Relaxed point defects in SrAgSn (Pnma)

Each is one defect in a periodic cell, named by the atoms that it adds and removes. Nearby atoms may have rearranged, and its site needn't be the most stable one. Unless it was free, the lattice is the bulk crystal's, which may come from another functional.

One Sr vacancy (Ag16Sn16Sr15), relaxed in r2SCAN:
47
Lattice="-7.9575 0 8.3833 7.9575 -9.7833 0 15.915 -19.5666 16.7667" pbc="T T T"
Sn 6.415 -8.56 0.736
Sr 3.999 -6.141 1.663
Sr 8.003 -10.946 2.564
Sn 2.448 -3.698 3.424
Ag 5.448 -8.56 3.482
Sn 5.488 -11.01 4.912
Ag 2.44 -6.118 4.892
Sr -0.042 -3.69 5.882
Sr 3.999 -8.56 6.657
Ag 6.443 -10.991 7.62
Sn 1.55 -6.116 7.643
Ag -1.491 -6.122 7.68
Sn 14.416 -18.344 9.06
Sn 6.425 -13.47 9.116
Ag 9.438 -13.44 9.06
Ag 1.53 -8.56 9.104
Sr 11.992 -15.881 10.066
Sr 4.034 -11.023 10.066
Sr 15.955 -20.79 10.832
Sr 8.003 -15.958 10.947
Ag 13.493 -18.344 11.838
Sn 10.406 -13.423 11.808
Sn 2.493 -8.56 11.837
Ag 5.492 -13.458 11.855
Ag 10.48 -15.879 13.248
Ag 2.523 -11.025 13.248
Sn 13.505 -20.778 13.306
Sn 5.488 -15.894 13.295
Sr 7.915 -13.431 14.265
Sr 11.831 -18.344 15.022
Sr 3.932 -13.429 15.051
Sn 9.397 -15.971 15.926
Sn 1.439 -10.933 15.926
Ag 6.443 -15.913 16.004
Ag 14.424 -20.782 16.063
Ag 17.395 -23.248 17.443
Sn 14.382 -23.217 17.499
Ag 9.466 -18.344 17.457
Sr 11.957 -20.763 18.429
Sr 15.955 -25.681 19.216
Ag 13.449 -23.229 20.238
Sn 10.364 -18.344 20.221
Sn 13.505 -25.693 21.689
Ag 10.397 -20.786 21.659
Sr 7.921 -18.344 22.674
Sr 11.89 -23.259 23.434
Sn 9.507 -20.788 24.41
